Relaxed structures: P63/m Ba4Ta2O9(0001) on C2/c CaAl4O7(11-1)

4 cells of Ba4Ta2O9(0001) on 2 of CaAl4O7(11-1), with [1-100] along [011]; the film is strained by +4.6% and −3.6% in the plane and −0.5% along its normal. The learned potential PET-MAD placed the film on the substrate, for up to three pairs of terminations. DFT then relaxed up to 6 Å on each side of the interface, with the rest of the substrate held and the rest of the film rigid, and the same atoms of each slab alone.

The interface (64 Al, 48 Ba, 16 Ca, 220 O and 24 Ta atoms), relaxed in r2SCAN+rVV10:
372
Lattice="6.3216 8.2568 0 -9.2673 8.2568 0 0 0 56" pbc="T T F"
O -0.785 6.579 7.007
O -2.258 14.836 7.007
Ca -1.001 4.401 7.518
Ca -2.474 12.658 7.518
Ca -6.846 7.727 7.617
Ca 0.949 7.727 7.617
O 1.423 4.247 7.656
O -0.05 12.504 7.656
O -3.311 8.366 7.771
O 4.484 8.366 7.771
O -4.785 10.951 7.895
O 3.01 10.951 7.895
Al -2.088 7.156 8.07
Al -6.51 11.317 8.132
Al 1.285 11.317 8.132
Al -3.561 15.413 8.07
O -7.384 9.816 8.244
O 0.411 9.816 8.244
O -2.736 5.545 8.427
O -4.209 13.801 8.427
Al -3.818 9.706 8.749
Al 3.977 9.706 8.749
Al 1.427 4.997 9.263
Al -0.045 13.254 9.263
O -0.786 2.256 9.407
O -6.024 6.695 9.416
O 1.77 6.695 9.416
O -1.093 7.832 9.416
O -2.259 10.513 9.407
O -2.566 16.089 9.416
Al 0.734 1.274 9.542
Al -0.739 9.531 9.542
O 2.811 3.996 9.708
O 1.338 12.253 9.708
Al -3.46 4.877 9.814
Al -4.933 13.134 9.814
O -0.057 4.803 10.132
O -1.529 13.059 10.132
O -4.625 9.109 10.189
O 3.169 9.109 10.189
Al -5.022 7.487 10.623
Al 2.773 7.487 10.623
Al -0.949 3.452 10.778
O -2.642 3.726 10.803
Al -2.422 11.709 10.778
O -4.115 11.983 10.803
O -3.755 6.265 10.911
O 4.04 6.265 10.911
O -7.813 9.867 11.109
O -0.018 9.867 11.109
Ca -0.333 6.915 11.378
Ca -1.806 15.172 11.378
Ca -5.595 10.47 11.823
Ca 2.2 10.47 11.823
O -5.958 7.599 12.11
O 1.837 7.599 12.11
O -0.519 2.957 12.435
O -1.992 11.213 12.435
Al -3.417 5.556 12.489
Al -4.89 13.813 12.489
Al 0.701 1.672 12.694
O -1.677 5.414 12.653
Al -0.772 9.929 12.694
O -3.15 13.671 12.653
O -4.46 4.252 12.913
O -5.933 12.508 12.913
O -9.148 8.319 12.963
O -1.353 8.319 12.963
Al -0.861 4.234 13.662
O -3.74 6.855 13.698
O 4.054 6.855 13.698
Al -5.257 7.807 13.71
Al 2.537 7.807 13.71
Al -2.334 12.491 13.662
O -4.764 9.481 13.934
O 3.031 9.481 13.934
O 1.721 2.277 13.976
O 0.248 10.534 13.976
Al 2.214 3.951 14.2
O 0.697 4.902 14.211
Al -2.182 7.524 14.248
Al 5.613 7.524 14.248
Al 0.741 12.208 14.2
O -0.776 13.159 14.211
O -1.69 3.439 14.947
O -3.163 11.695 14.947
O -6.378 7.506 14.996
O 1.417 7.506 14.996
Al -3.744 10.086 15.215
Al 4.051 10.086 15.215
O -1.366 6.344 15.256
O -2.839 14.601 15.256
Al 0.374 6.202 15.421
Al -1.099 14.458 15.421
O -2.524 8.801 15.475
O 5.27 8.801 15.475
O 2.892 4.173 15.793
O 1.42 12.429 15.793
Ca -6.804 9.57 15.991
Ca 0.991 9.57 15.991
Ca -2.75 4.79 16.521
Ca -4.223 13.047 16.521
O -4.652 10.188 16.719
O 3.143 10.188 16.719
O 0.765 5.559 17.037
O -0.708 13.816 17.037
Al -2.134 8.159 17.091
Al 5.661 8.159 17.091
Al 1.984 4.274 17.297
O -8.188 8.016 17.256
O -0.394 8.016 17.256
Al 0.512 12.531 17.297
O -3.176 6.854 17.516
O 4.618 6.854 17.516
O 1.403 2.665 17.565
O -0.07 10.922 17.565
O -0.984 1.201 18.301
Al -7.372 6.837 18.264
Al 0.422 6.836 18.264
O -2.456 9.458 18.301
Al -3.973 10.409 18.313
Al 3.821 10.409 18.313
O -2.007 3.827 18.537
O -3.48 12.084 18.537
O -4.79 4.879 18.578
O 3.005 4.879 18.578
Al -4.297 6.554 18.802
Al 3.498 6.554 18.802
O -5.814 7.505 18.814
O 1.981 7.505 18.814
Al 0.575 1.87 18.85
Al -0.898 10.126 18.85
O -0.374 6.008 19.547
O -5.08 10.13 19.603
O 2.69 10.088 19.583
O -1.885 14.324 19.574
Al -0.999 4.419 19.838
Al -2.449 12.708 19.836
O -0.112 8.926 19.854
O -7.863 8.959 19.925
O 0.113 3.046 20.114
Al -6.106 8.829 20.072
Al 1.631 8.81 20.056
O -1.193 11.435 20.055
O 4.263 6.732 20.343
O -3.617 6.814 20.365
Ca -4.006 3.859 20.522
Ca -5.474 12.196 20.527
Ca -1.456 7.306 21.127
O -1.938 4.604 21.309
Ca -2.951 15.612 21.307
O -3.304 12.771 21.398
O 2.123 8.126 21.611
Al -0.809 10.746 21.64
Al 0.518 2.393 21.728
O -5.382 8.402 21.696
O -5.228 5.137 21.847
Al 3.3 6.836 21.794
O -6.974 10.684 21.81
Al -4.575 6.717 21.856
O 0.886 10.352 21.903
O -2.082 9.558 21.986
O 2.764 5.216 22.052
O -0.348 1.107 22.486
Al -3.633 8.967 22.48
O 0.216 3.771 22.805
Al -1.245 4.814 22.927
O -1.055 12.026 22.913
O -3.381 7.335 22.979
O 4.328 7.423 23.047
Al 1.885 9.314 22.952
Al -2.575 12.972 22.996
O -0.692 6.484 23.084
Al 1.839 4.33 23.235
Al -6.274 9.821 23.169
O -2.201 14.642 23.336
Al 0.47 12.897 23.402
O -4.508 9.87 23.641
Al 4.896 8.893 23.814
O 3.393 9.935 23.774
O -6.307 11.489 24.139
O -2.387 4.5 24.162
O -5.947 6.207 24.166
O 1.153 8.39 24.233
O -7.223 8.846 24.177
O 1.301 11.637 24.253
O 1.486 5.516 24.419
Al 0.376 6.808 24.432
O -3.406 12.321 24.382
Al -7.392 7.154 24.52
Al -3.345 3.191 24.694
Ba -0.88 9.871 24.755
Al -4.644 11.196 24.777
Ba 3.9 5.891 25.003
Ba -3.606 6.52 25.574
O 5.169 8.525 25.612
O -0.34 6.95 26.064
O -8.01 7.215 26.228
O -2.653 9.814 26.427
Ba 1.683 2.211 26.523
O -3.376 3.162 26.456
O -4.998 11.264 26.468
O -5.149 8.364 26.636
O 0.534 13.324 26.644
O -0.14 4.035 26.682
O 0.311 10.35 26.843
O 2.246 5.92 26.936
Ba 2.381 8.593 26.996
Ba -2.067 12.591 26.981
O -4.037 14.229 27.007
Ta -3.255 15.899 27.298
Ta 0.425 5.645 27.383
Ta -4.207 9.713 27.49
Ta 1.3 11.865 27.47
O 0.387 0.86 28.48
O 4.488 7.9 28.746
Ba -1.665 3.201 28.82
O -4.191 4.896 28.824
O -1.027 5.774 28.811
Ba -6.16 7.084 28.762
O 1.244 4.456 28.95
Ba 3.761 5.059 28.94
O 1.075 7.244 28.886
O -3.434 8.543 28.898
O -5.726 9.936 28.902
O 2.095 10.54 28.947
O -3.42 11.214 28.853
O -0.231 11.967 28.939
O -2.419 14.814 28.896
Ba -0.838 9.224 28.97
Ta 0.461 5.819 30.34
Ta 5.934 7.849 30.32
Ta -4.193 9.95 30.38
Ta 1.3 11.99 30.38
Ba 1.67 2.38 30.793
Ba -2.964 6.508 30.793
Ba 2.514 8.572 30.793
Ba -2.12 12.701 30.793
O -3.343 3.918 31.172
O -0.202 4.25 31.184
O 2.135 5.982 31.172
O -0.457 7.236 31.224
O -7.977 8.046 31.172
O -4.836 8.378 31.184
O 5.02 9.3 31.224
O -2.499 10.11 31.172
O 0.642 10.442 31.184
O -5.091 11.364 31.224
O 0.386 13.428 31.224
O -3.992 14.571 31.184
Ba -1.664 3.057 32.945
Ba 3.813 5.121 32.945
Ba -6.298 7.185 32.945
Ba -0.82 9.249 32.945
O 0.006 2.202 34.727
O 2.349 3.926 34.702
O -2.036 5.07 34.662
O -4.628 6.33 34.727
O 3.441 7.134 34.662
O -2.285 8.055 34.702
O 0.85 8.395 34.727
O -6.67 9.199 34.662
O 3.192 10.119 34.702
O -1.192 11.263 34.662
O -3.784 12.523 34.727
O -1.441 14.247 34.702
Ba 0.474 5.802 35.098
Ba 5.952 7.866 35.098
Ba -4.16 9.93 35.098
Ba 1.318 11.995 35.098
Ta 1.692 2.364 35.544
Ta -2.941 6.492 35.544
Ta 2.536 8.556 35.544
Ta -2.097 12.685 35.544
Ba -1.69 2.999 37.031
O 0.896 3.7 37.031
O -3.656 5.121 37.031
Ba 3.788 5.063 37.031
O -1.405 6.522 37.031
Ba -6.324 7.127 37.031
O 1.821 7.186 37.031
O -3.738 7.828 37.031
O 4.073 8.586 37.031
O -8.29 9.25 37.031
Ba -0.846 9.191 37.031
O 1.74 9.892 37.031
O -6.038 10.65 37.031
O -2.812 11.314 37.031
O -0.561 12.714 37.031
O -2.894 14.021 37.031
Ta 1.69 2.366 38.517
Ta -2.943 6.494 38.517
Ta 2.534 8.558 38.517
Ta -2.099 12.687 38.517
Ba 0.475 5.802 38.969
Ba 5.952 7.866 38.969
Ba -4.159 9.93 38.969
Ba 1.319 11.994 38.969
O 0.007 2.199 39.339
O -4.627 6.327 39.339
O 0.851 8.392 39.339
O -3.783 12.52 39.339
O 2.347 3.927 39.36
O -2.038 5.072 39.399
O 3.44 7.136 39.399
O -2.287 8.056 39.36
O -6.671 9.2 39.399
O 3.191 10.12 39.36
O -1.194 11.265 39.399
O -1.443 14.248 39.36
Ba -1.666 3.059 41.115
Ba 3.812 5.123 41.115
Ba -6.3 7.187 41.115
Ba -0.822 9.252 41.115
O -0.458 7.237 42.835
O 5.019 9.302 42.835
O -5.092 11.366 42.835
O 0.386 13.43 42.835
O -3.346 3.919 42.884
O -0.203 4.25 42.875
O 2.132 5.983 42.884
O -7.979 8.047 42.884
O -4.837 8.379 42.875
O -2.502 10.111 42.884
O 0.641 10.443 42.875
O -3.993 14.571 42.875
Ba 1.668 2.381 43.263
Ba -2.966 6.509 43.263
Ba 2.512 8.573 43.263
Ba -2.122 12.701 43.263
Ta 0.452 5.816 43.713
Ta 5.93 7.88 43.713
Ta -4.182 9.944 43.713
Ta 1.296 12.008 43.713
Ba -1.633 3.107 45.099
Ba -6.266 7.235 45.099
O 0.299 1.05 45.207
O 1.236 4.423 45.169
O -4.335 5.178 45.207
O -1.09 5.749 45.176
O 1.191 7.137 45.197
O 4.38 7.883 45.208
O -3.398 8.552 45.169
O -5.723 9.877 45.176
O 2.102 10.778 45.246
O -3.443 11.266 45.197
O -0.253 12.012 45.208
O -2.531 14.906 45.246
Ba 3.826 5.234 45.354
Ba -0.808 9.362 45.354
Ta 0.473 5.756 46.685
Ta 5.866 7.97 46.712
Ta -4.161 9.884 46.685
Ta 1.233 12.098 46.712
Ba 1.802 2.536 47.05
Ba -2.831 6.665 47.05
Ba 2.307 8.484 47.196
Ba -2.327 12.612 47.196
O 2.158 5.803 47.424
O -2.476 9.932 47.424
O -0.304 4.199 47.547
O -0.352 7.211 47.505
O -4.937 8.328 47.547
O 0.679 10.542 47.526
O -4.985 11.339 47.505
O -3.955 14.671 47.526
O 4.792 9.357 47.564
O 0.158 13.486 47.564
O -3.451 4.168 47.697
O -8.084 8.297 47.697
Ba -1.782 3.044 48.99
Ba -6.416 7.173 48.99

The strained slab of P63/m Ba4Ta2O9(0001) alone (48 Ba, 108 O and 24 Ta atoms), relaxed in r2SCAN+rVV10:
180
Lattice="6.3216 8.2568 0 -9.2673 8.2568 0 0 0 38.4" pbc="T T F"
Ba 3.697 5.104 7.241
Ba -0.938 9.233 7.241
O 2.043 6.218 8.542
O -2.591 10.348 8.542
O -0.152 4.343 8.683
O -0.663 7.285 8.659
O -4.784 8.471 8.682
O 5.13 9.254 8.72
O 0.568 10.37 8.682
O -5.297 11.413 8.659
O 0.496 13.382 8.719
O -4.066 14.499 8.682
O -3.303 3.742 8.807
O -7.936 7.872 8.808
Ba 1.474 2.279 9.068
Ba -3.159 6.407 9.067
Ba 2.655 8.714 9.207
Ba -1.979 12.842 9.207
Ta 0.4 5.89 9.511
Ta 5.964 7.807 9.547
Ta -4.233 10.018 9.511
Ta 1.33 11.935 9.547
Ba -1.65 3.163 10.899
Ba -6.283 7.292 10.899
O 0.351 0.935 11.04
O 1.269 4.564 10.975
O -4.282 5.063 11.04
O -1.087 5.81 11.014
O 1.156 7.223 11.018
O -3.365 8.693 10.975
O -5.721 9.938 11.014
O -3.478 11.352 11.018
Ba 3.862 5.158 11.15
O 4.405 7.798 11.057
O 2.097 10.607 11.063
O -0.228 11.926 11.057
O -2.537 14.736 11.062
Ba -0.771 9.286 11.15
Ta 0.466 5.803 12.506
Ta 5.942 7.875 12.53
Ta -4.168 9.931 12.506
Ta 1.308 12.003 12.53
Ba 1.681 2.37 12.964
Ba -2.952 6.498 12.964
Ba 2.526 8.562 12.964
Ba -2.108 12.691 12.964
O -3.331 3.908 13.343
O 2.147 5.972 13.343
O -7.965 8.036 13.343
O -2.487 10.1 13.343
O -0.19 4.24 13.355
O -0.446 7.226 13.395
O -4.824 8.368 13.355
O 5.032 9.29 13.395
O 0.654 10.432 13.355
O -5.079 11.354 13.395
O 0.398 13.418 13.395
O -3.98 14.561 13.355
Ba -1.652 3.046 15.116
Ba 3.825 5.111 15.116
Ba -6.286 7.175 15.116
Ba -0.808 9.239 15.116
O -2.025 5.06 16.833
O 3.453 7.124 16.833
O -6.658 9.188 16.833
O -1.181 11.253 16.833
O 0.018 2.192 16.898
O 2.361 3.916 16.874
O -4.616 6.32 16.898
O -2.273 8.044 16.874
O 0.862 8.384 16.898
O 3.204 10.108 16.874
O -3.772 12.513 16.898
O -1.429 14.237 16.874
Ba 0.486 5.792 17.269
Ba 5.964 7.856 17.269
Ba -4.148 9.92 17.269
Ba 1.33 11.984 17.269
Ta 1.704 2.354 17.716
Ta -2.929 6.482 17.716
Ta 2.548 8.546 17.716
Ta -2.086 12.675 17.716
Ba -1.678 2.988 19.202
O 0.907 3.689 19.202
O -3.644 5.111 19.202
Ba 3.799 5.053 19.202
O -1.393 6.512 19.202
Ba -6.312 7.117 19.202
O 1.833 7.175 19.202
O -3.726 7.818 19.202
O 4.085 8.576 19.202
O -8.278 9.239 19.202
Ba -0.834 9.181 19.202
O 1.751 9.882 19.202
O -6.027 10.64 19.202
O -2.8 11.304 19.202
O -0.549 12.704 19.202
O -2.882 14.01 19.202
Ta 1.702 2.355 20.688
Ta -2.931 6.484 20.688
Ta 2.546 8.548 20.688
Ta -2.088 12.677 20.688
Ba 0.486 5.792 21.141
Ba 5.964 7.856 21.141
Ba -4.147 9.92 21.141
Ba 1.331 11.984 21.141
O 0.019 2.189 21.51
O 2.359 3.917 21.531
O -4.615 6.317 21.51
O -2.275 8.046 21.531
O 0.863 8.381 21.51
O 3.203 10.11 21.531
O -3.771 12.51 21.51
O -1.431 14.238 21.531
O -2.026 5.062 21.57
O 3.452 7.126 21.57
O -6.659 9.19 21.57
O -1.182 11.254 21.57
Ba -1.654 3.049 23.287
Ba 3.824 5.113 23.287
Ba -6.288 7.177 23.287
Ba -0.81 9.241 23.287
O -0.191 4.24 25.046
O -0.446 7.227 25.006
O -4.825 8.368 25.046
O 5.031 9.291 25.006
O 0.653 10.432 25.046
O -5.08 11.355 25.006
O 0.398 13.42 25.006
O -3.981 14.561 25.046
O -3.334 3.909 25.055
O 2.144 5.973 25.055
O -7.967 8.037 25.055
O -2.49 10.101 25.055
Ba 1.679 2.37 25.434
Ba -2.954 6.499 25.434
Ba 2.523 8.563 25.434
Ba -2.11 12.691 25.434
Ta 0.464 5.806 25.884
Ta 5.941 7.87 25.884
Ta -4.17 9.934 25.884
Ta 1.308 11.998 25.884
Ba -1.621 3.097 27.271
O 1.248 4.413 27.341
O -1.078 5.739 27.347
Ba -6.255 7.225 27.271
O -3.386 8.542 27.341
O -5.711 9.867 27.347
O 0.31 1.04 27.378
O -4.323 5.168 27.378
O 1.203 7.127 27.368
O 4.392 7.873 27.379
O 2.114 10.768 27.418
O -3.431 11.255 27.368
O -0.241 12.002 27.379
O -2.519 14.896 27.418
Ba 3.838 5.224 27.525
Ba -0.796 9.352 27.525
Ta 0.485 5.745 28.856
Ta 5.878 7.96 28.884
Ta -4.149 9.874 28.856
Ta 1.245 12.088 28.884
Ba 1.814 2.526 29.221
Ba -2.819 6.654 29.221
Ba 2.318 8.474 29.368
Ba -2.315 12.602 29.368
O 2.17 5.793 29.595
O -2.464 9.922 29.595
O -0.292 4.189 29.718
O -0.34 7.201 29.676
O -4.925 8.318 29.718
O 4.804 9.347 29.735
O 0.69 10.532 29.698
O -4.973 11.329 29.676
O 0.17 13.476 29.735
O -3.943 14.66 29.698
O -3.439 4.158 29.868
O -8.072 8.287 29.868
Ba -1.77 3.034 31.162
Ba -6.404 7.162 31.162

The interface (64 Al, 48 Ba, 16 Ca, 220 O and 24 Ta atoms), relaxed in r2SCAN+rVV10:
372
Lattice="6.3216 8.2568 0 -9.2673 8.2568 0 0 0 56" pbc="T T F"
O 1.277 4.277 6.935
O -0.196 12.534 6.935
Ca -1.014 3.909 7.129
Ca -2.487 12.166 7.129
O -3.495 8.364 7.237
O 4.3 8.364 7.237
O -4.825 11.052 7.368
O 2.969 11.052 7.368
Al -6.638 11.33 7.452
Al 1.156 11.33 7.452
O -7.506 9.879 7.582
O 0.288 9.879 7.582
O -2.591 5.51 7.736
O -4.064 13.767 7.736
Al -2.492 7.218 7.942
Al 5.303 7.218 7.942
Al -4.003 9.707 8.205
Al 3.791 9.707 8.205
Al 1.33 5.114 8.507
Al -0.143 13.37 8.507
O -0.865 2.191 8.772
O -2.338 10.448 8.772
Al 0.748 1.224 8.887
O 2.729 4.112 8.948
O -6.231 6.747 8.917
O 1.563 6.747 8.917
O -1.252 7.814 8.934
Al -0.725 9.48 8.887
O 1.256 12.369 8.948
O -2.725 16.071 8.934
Al -3.479 4.798 9.089
Al -4.952 13.055 9.089
O -0.164 4.726 9.348
O -1.637 12.983 9.348
O -4.643 9.091 9.686
O 3.152 9.091 9.686
Al -5.108 7.456 9.994
Al 2.687 7.456 9.994
Al -0.986 3.41 10.131
O -2.691 3.694 10.148
Al -2.459 11.667 10.131
O -4.164 11.95 10.148
O -3.73 6.261 10.164
O 4.064 6.261 10.164
O -7.81 9.859 10.459
O -0.015 9.859 10.459
Ca -0.274 6.87 10.732
Ca -1.746 15.127 10.732
Ca -5.629 10.448 11.235
Ca 2.165 10.448 11.235
O -5.979 7.55 11.508
O 1.815 7.55 11.508
O -0.499 2.969 11.765
Al -3.411 5.557 11.822
O -1.972 11.226 11.765
Al -4.884 13.814 11.822
Al 0.701 1.672 12.037
O -1.677 5.414 11.996
Al -0.772 9.929 12.037
O -3.15 13.671 11.996
O -4.46 4.252 12.256
O -9.148 8.319 12.306
O -1.353 8.319 12.306
O -5.933 12.508 12.256
Al -0.861 4.234 13.005
O -3.74 6.855 13.041
O 4.054 6.855 13.041
Al -2.334 12.491 13.005
Al -5.257 7.807 13.053
Al 2.537 7.807 13.053
O 1.721 2.277 13.318
O -4.764 9.481 13.277
O 3.031 9.481 13.277
O 0.248 10.534 13.318
Al 2.214 3.951 13.542
Al 0.741 12.208 13.542
O 0.697 4.902 13.554
Al -2.182 7.524 13.591
Al 5.613 7.524 13.591
O -0.776 13.159 13.554
O -1.69 3.439 14.29
O -6.378 7.506 14.339
O 1.417 7.506 14.339
O -3.163 11.695 14.29
O -1.366 6.344 14.599
Al -3.744 10.086 14.558
Al 4.051 10.086 14.558
O -2.839 14.601 14.599
Al 0.374 6.202 14.764
O -2.524 8.801 14.818
O 5.27 8.801 14.818
Al -1.099 14.458 14.764
O 2.892 4.173 15.136
O 1.42 12.429 15.136
Ca -6.804 9.57 15.334
Ca 0.991 9.57 15.334
Ca -2.75 4.79 15.864
Ca -4.223 13.047 15.864
O -4.652 10.188 16.062
O 3.143 10.188 16.062
O 0.765 5.559 16.38
Al -2.134 8.159 16.434
Al 5.661 8.159 16.434
O -0.708 13.816 16.38
Al 1.984 4.274 16.64
O -8.188 8.016 16.599
O -0.394 8.016 16.599
Al 0.512 12.531 16.64
O 1.403 2.665 16.908
O -3.176 6.854 16.859
O 4.618 6.854 16.859
O -0.07 10.922 16.908
O -0.984 1.201 17.644
Al -7.372 6.837 17.607
Al 0.422 6.836 17.607
O -2.456 9.458 17.644
Al -3.973 10.409 17.655
Al 3.821 10.409 17.655
O -2.007 3.827 17.88
O -4.79 4.879 17.921
O 3.005 4.879 17.921
O -3.48 12.084 17.88
Al -4.297 6.554 18.145
Al 3.498 6.554 18.145
Al 0.575 1.87 18.193
O -5.814 7.505 18.157
O 1.981 7.505 18.157
Al -0.898 10.126 18.193
O -0.406 6.041 18.892
O -5.094 10.109 18.942
O 2.701 10.109 18.942
O -1.879 14.298 18.892
O -7.871 8.935 19.14
Al -1.008 4.445 19.182
O -0.046 9.005 19.244
Al -2.402 12.671 19.151
Al -6.148 8.807 19.33
O 0.209 3.145 19.422
O -1.134 11.425 19.436
Al 1.685 8.757 19.493
O -3.63 6.777 19.716
O 4.141 6.683 19.76
Ca -5.42 12.144 19.842
Ca -4.028 3.971 19.95
Ca -1.616 7.637 20.299
Ca -3.029 15.829 20.26
O -3.297 12.707 20.645
O -1.901 4.504 20.707
O -5.74 8.197 20.918
O 1.829 7.678 21.004
Al 0.63 2.635 21.082
O -6.908 10.686 21.126
Al -0.654 10.842 21.097
Al -4.504 6.963 21.236
Al 3.359 6.745 21.331
O 1.13 10.652 21.281
O -0.316 1.296 21.589
O -4.974 5.358 21.619
O -1.78 9.627 21.585
O 3.278 4.994 21.844
O -2.094 14.917 22
O -0.709 6.732 22.092
Al -6.028 9.515 22.086
Al -2.462 13.223 22.098
O 0.373 4.035 22.188
Al -1.148 5.037 22.206
O -0.944 12.202 22.249
O -3.483 7.67 22.422
O -4.528 10.428 22.39
Al 0.789 7.473 22.536
O 4.209 7.625 22.503
Al -3.076 9.35 22.754
Al 1.856 4.642 22.937
Al 1.853 10.297 22.855
Al 5.191 8.951 22.995
Al -4.978 12.055 23.021
Al 0.467 13.098 23
O -6.697 8.754 23.447
O 3.675 10.206 23.395
O -3.513 12.825 23.435
O 1.505 6.211 23.526
Al -7.77 7.373 23.477
O 1.039 8.918 23.45
O -2.034 4.866 23.703
O 1.649 11.843 23.843
O -6.482 11.795 23.907
O -0.478 14.196 23.971
O -9.224 8.289 24.193
Al -2.826 3.486 24.364
O -2.828 9.348 24.461
Ca -2.685 7.013 24.679
Ba 2.957 7.778 25.039
Ba -1.708 11.769 25.02
Ca -7.316 9.969 25.276
O -2.533 3.252 26.071
O -4.265 6.654 26.447
O 0.231 2.566 26.496
O -1.233 7.138 26.476
O 3.179 5.776 26.607
O -6.861 8.068 26.616
O -3.489 12.594 26.666
O 1.297 8.677 26.761
O 4.421 8.811 26.831
O -5.961 11.041 26.764
O -0.486 13.331 26.78
Ba 0.655 5.143 26.936
O -1.201 10.153 26.859
Ba -2.959 15.25 26.874
Ba -3.833 9.4 26.961
Ba 1.382 11.401 27.142
Ta -1.371 2.233 27.434
Ta -5.904 6.612 27.394
Ta -0.432 8.541 27.48
Ta -5.192 12.617 27.481
O -0.743 3.78 28.806
O -0.494 1.141 28.945
O -5.147 5.235 28.92
O 0.27 7.199 28.915
O -5.188 7.875 28.897
O 3.435 10.622 28.87
O -4.408 14.022 28.909
O 2.568 4.414 28.983
Ba -2.615 5.995 28.988
Ba 2.875 7.908 28.978
O -2.003 8.555 28.955
O 0.297 9.913 29.029
Ba -7.173 9.963 28.997
O -4.358 11.345 28.995
Ba -1.786 12.142 28.984
O -1.175 14.839 28.982
Ta -1.338 2.423 30.415
Ta -5.986 6.54 30.409
Ta -0.5 8.629 30.442
Ta -5.133 12.732 30.433
Ba 0.72 5.176 30.872
Ba -3.914 9.305 30.872
Ba 1.564 11.369 30.872
Ba -3.07 15.497 30.872
O 0.341 2.586 31.251
O -2.251 3.839 31.303
O 3.227 5.904 31.303
O -4.293 6.714 31.251
O -1.152 7.046 31.263
O -6.885 7.968 31.303
O 1.185 8.778 31.251
O 4.326 9.11 31.263
O -1.407 10.032 31.303
O -5.786 11.175 31.263
O -3.449 12.907 31.251
O -0.308 13.239 31.263
Ba -2.614 5.853 33.024
Ba 2.864 7.917 33.024
Ba -7.247 9.982 33.024
Ba -1.77 12.046 33.024
O 1.648 3.738 34.741
O -2.986 7.867 34.741
O 2.492 9.931 34.741
O -2.142 14.059 34.741
O -4.079 4.658 34.782
O -0.944 4.998 34.806
O 1.399 6.722 34.782
O 4.534 7.062 34.806
O -8.712 8.787 34.782
O -5.577 9.127 34.806
O -3.235 10.851 34.782
O -0.1 11.191 34.806
Ba -1.319 2.406 35.177
Ba -5.953 6.534 35.177
Ba -0.476 8.598 35.177
Ba -5.109 12.727 35.177
Ta 0.743 5.16 35.624
Ta -3.891 9.289 35.624
Ta 1.587 11.353 35.624
Ta -3.047 15.481 35.624
O -3.198 3.126 37.11
O 0.028 3.789 37.11
O 2.279 5.19 37.11
Ba -2.64 5.795 37.11
O -0.054 6.496 37.11
O -7.832 7.254 37.11
O -4.606 7.918 37.11
Ba 2.838 7.859 37.11
O 5.424 8.56 37.11
O -2.354 9.318 37.11
Ba -7.273 9.923 37.11
O 0.872 9.982 37.11
O -4.688 10.624 37.11
Ba -1.796 11.988 37.11
O 0.79 12.689 37.11
O -3.762 14.11 37.11
Ta 0.741 5.162 38.596
Ta -3.893 9.29 38.596
Ta 1.585 11.355 38.596
Ta -3.049 15.483 38.596
Ba -1.319 2.406 39.049
Ba -5.953 6.534 39.049
Ba -0.475 8.598 39.049
Ba -5.109 12.727 39.049
O -4.08 4.66 39.439
O -0.943 4.995 39.418
O 1.397 6.724 39.439
O 4.535 7.06 39.418
O -8.714 8.788 39.439
O -5.576 9.124 39.418
O -3.236 10.852 39.439
O -0.099 11.188 39.418
O 1.646 3.74 39.478
O -2.987 7.868 39.478
O 2.49 9.933 39.478
O -2.143 14.061 39.478
Ba -2.616 5.855 41.195
Ba 2.862 7.92 41.195
Ba -7.249 9.984 41.195
Ba -1.772 12.048 41.195
O -2.252 3.841 42.914
O 3.226 5.905 42.914
O -6.886 7.97 42.914
O -1.408 10.034 42.914
O 0.338 2.587 42.964
O -4.295 6.715 42.964
O -1.153 7.046 42.954
O 1.182 8.779 42.964
O 4.325 9.111 42.954
O -5.786 11.175 42.954
O -3.451 12.908 42.964
O -0.309 13.239 42.954
Ba 0.718 5.177 43.342
Ba -3.916 9.305 43.342
Ba 1.562 11.369 43.342
Ba -3.072 15.498 43.342
Ta -1.342 2.42 43.792
Ta -5.975 6.548 43.792
Ta -0.498 8.612 43.792
Ta -5.131 12.741 43.792
Ba -2.582 5.903 45.179
O 0.286 7.22 45.248
Ba -7.216 10.032 45.179
O -4.348 11.348 45.248
O -0.535 1.189 45.326
O -0.651 3.846 45.286
O 2.595 4.417 45.255
O -5.169 5.317 45.326
O -5.285 7.975 45.286
O -2.039 8.545 45.255
O 0.241 9.934 45.276
O 3.431 10.68 45.287
O -4.392 14.062 45.276
O -1.203 14.808 45.287
Ba 2.876 8.03 45.433
Ba -1.757 12.159 45.433
Ta -1.405 2.51 46.792
Ta -6.039 6.638 46.792
Ta -0.477 8.552 46.764
Ta -5.11 12.681 46.764
Ba 0.853 5.332 47.129
Ba -3.781 9.461 47.129
Ba 1.357 11.28 47.276
Ba -3.277 15.409 47.276
O 1.208 8.6 47.503
O -3.426 12.728 47.503
O -2.479 3.897 47.643
O 3.333 5.879 47.584
O -1.253 6.996 47.626
O -7.113 8.025 47.643
O 4.363 9.21 47.605
O -1.301 10.007 47.584
O -5.887 11.124 47.626
O -0.271 13.338 47.605
O 0.233 2.836 47.776
O -4.4 6.965 47.776
Ba -2.732 5.841 49.07
Ba -7.365 9.969 49.07
